Relaxed structures from a DFT study of a free-standing (10-10) film of 6 cation layers cut from wurtzite (P63mc) ZnO; 2×1 cell, with 2 HCl taken up on each face per 34 Å² cell

They can include metastable forms, forms that only their symmetry keeps from distorting, and reference structures, such as a clean host or a free molecule. Many lattices were held, and may come from another functional. Learned potentials proposed many of the starting structures, and made any amorphous part.

A film (4 Cl, 4 H, 24 O and 24 Zn atoms), relaxed in r2SCAN+rVV10:
56
Lattice="6.4613 0 0 0 5.2 0 0 0 32.9" pbc="T T F"
Cl 4.866 0.026 7.01
Cl 1.635 4.146 7.136
H 0.094 2.274 8.086
H 3.183 2.273 8.086
Zn 0.026 5.054 8.736
Zn 3.249 5.054 8.736
O 0.058 1.928 8.994
O 3.218 1.928 8.995
Zn 4.869 2.595 9.922
O 4.869 4.535 9.892
O 1.638 4.648 9.949
Zn 1.637 2.703 9.965
Zn 4.868 5.177 11.734
Zn 1.638 0.03 11.791
O 1.638 2.012 11.784
O 4.868 1.965 11.759
Zn 0.011 2.622 12.719
Zn 3.264 2.622 12.719
O 0.015 4.594 12.721
O 3.261 4.594 12.721
Zn 0.016 0.014 14.583
Zn 3.258 0.014 14.583
O 0.017 1.991 14.578
O 3.257 1.991 14.578
Zn 1.637 2.614 15.507
Zn 4.867 2.613 15.524
O 1.637 4.59 15.512
O 4.867 4.588 15.528
Zn 1.636 0.008 17.377
Zn 4.866 0.009 17.393
O 1.636 1.984 17.37
O 4.866 1.985 17.386
Zn 0.026 2.606 18.317
Zn 3.245 2.606 18.317
O 0.025 4.584 18.321
O 3.247 4.584 18.321
Zn 0.029 0.015 20.18
Zn 3.238 0.015 20.18
O 0.027 1.988 20.179
O 3.242 1.988 20.179
Zn 4.865 2.627 21.109
O 1.634 4.562 21.142
O 4.864 4.608 21.116
Zn 1.634 2.576 21.166
Zn 4.859 0.099 22.935
O 1.631 1.934 23.008
O 4.861 2.044 22.951
Zn 1.63 5.194 22.978
O 3.28 4.525 23.906
O 6.441 4.527 23.904
Zn 0.007 2.452 24.163
Zn 3.246 2.452 24.165
H 3.318 4.872 24.814
H 6.407 4.87 24.814
Cl 4.849 1.542 25.764
Cl 1.619 2.623 25.89

A film (4 Cl, 4 H, 24 O and 24 Zn atoms), relaxed in r2SCAN+rVV10:
56
Lattice="6.4613 0 0 0 5.2 0 0 0 32.9" pbc="T T F"
Cl 4.846 5.175 6.981
Cl 1.616 4.1 7.105
H 0.085 2.232 8.054
H 3.178 2.228 8.055
Zn 0.016 5.01 8.703
Zn 3.239 5.01 8.713
O 0.048 1.883 8.962
O 3.211 1.886 8.965
Zn 4.861 2.553 9.893
Zn 1.628 2.66 9.932
O 4.863 4.493 9.864
O 1.631 4.605 9.918
O 4.864 1.927 11.731
Zn 4.865 5.139 11.706
O 1.633 1.974 11.752
Zn 1.634 5.192 11.758
Zn 0.008 2.586 12.689
Zn 3.258 2.586 12.688
O 0.012 4.559 12.693
O 3.256 4.559 12.692
O 3.254 1.964 14.549
O 0.018 1.964 14.55
Zn 0.016 5.187 14.552
Zn 3.255 5.187 14.551
Zn 1.636 2.592 15.48
Zn 4.866 2.591 15.489
O 1.636 4.568 15.485
O 4.866 4.566 15.495
O 1.638 1.974 17.347
Zn 1.638 5.198 17.348
O 4.869 1.974 17.354
Zn 4.868 5.198 17.356
Zn 0.024 2.601 18.285
Zn 3.251 2.601 18.285
O 0.024 4.578 18.289
O 3.251 4.578 18.29
Zn 0.025 0.015 20.148
Zn 3.254 0.016 20.148
O 0.025 1.989 20.15
O 3.255 1.989 20.15
Zn 1.64 2.609 21.098
Zn 4.87 2.609 21.096
O 1.639 4.589 21.093
O 4.87 4.589 21.092
Zn 1.639 0.035 22.935
Zn 4.87 0.035 22.934
O 1.642 1.984 22.945
O 4.872 1.984 22.945
O 0.024 4.483 23.853
O 3.255 4.484 23.854
Zn 0.024 2.479 24.023
Zn 3.256 2.48 24.023
H 0.026 4.963 24.73
H 3.257 4.964 24.731
Cl 0.043 1.421 25.918
Cl 3.274 1.425 25.919

A film (4 Cl, 4 H, 24 O and 24 Zn atoms), relaxed in r2SCAN+rVV10:
56
Lattice="6.4613 0 0 0 5.2 0 0 0 33" pbc="T T F"
Cl 3.208 4.025 7.005
Cl 6.439 4.017 7.007
H 0.002 2.363 8.195
H 3.232 2.365 8.193
Zn 0.003 5.079 8.901
Zn 3.234 5.081 8.901
O 0.005 1.881 9.071
O 3.236 1.884 9.069
Zn 1.62 2.633 9.989
Zn 4.851 2.633 9.989
O 1.617 4.581 9.979
O 4.847 4.581 9.979
O 1.62 1.979 11.829
O 4.851 1.979 11.829
Zn 1.619 5.198 11.828
Zn 4.85 5.198 11.828
Zn 0.005 2.604 12.773
Zn 3.235 2.604 12.773
O 0.004 4.578 12.774
O 3.234 4.578 12.774
O 0.006 1.971 14.632
O 3.236 1.971 14.632
Zn 0.006 5.194 14.637
Zn 3.236 5.194 14.637
Zn 1.621 2.594 15.566
Zn 4.852 2.594 15.566
O 1.621 4.57 15.571
O 4.852 4.57 15.57
O 1.621 1.971 17.429
O 4.852 1.971 17.429
Zn 1.621 5.195 17.434
Zn 4.852 5.195 17.434
Zn 0.006 2.595 18.363
Zn 3.236 2.595 18.363
O 0.006 4.572 18.367
O 3.236 4.572 18.368
Zn 0.006 0.007 20.225
Zn 3.237 0.007 20.226
O 0.004 1.98 20.226
O 3.235 1.98 20.226
Zn 1.62 2.601 21.172
Zn 4.851 2.601 21.172
O 1.621 4.582 21.17
O 4.852 4.582 21.17
Zn 1.62 0.035 23.01
Zn 4.851 0.035 23.01
O 1.618 1.983 23.021
O 4.849 1.983 23.021
O 0.005 4.485 23.93
O 3.236 4.483 23.928
Zn 0.004 2.482 24.099
Zn 3.235 2.481 24.1
H 0.004 4.967 24.806
H 3.234 4.965 24.804
Cl 3.22 1.417 25.992
Cl 6.451 1.427 25.995
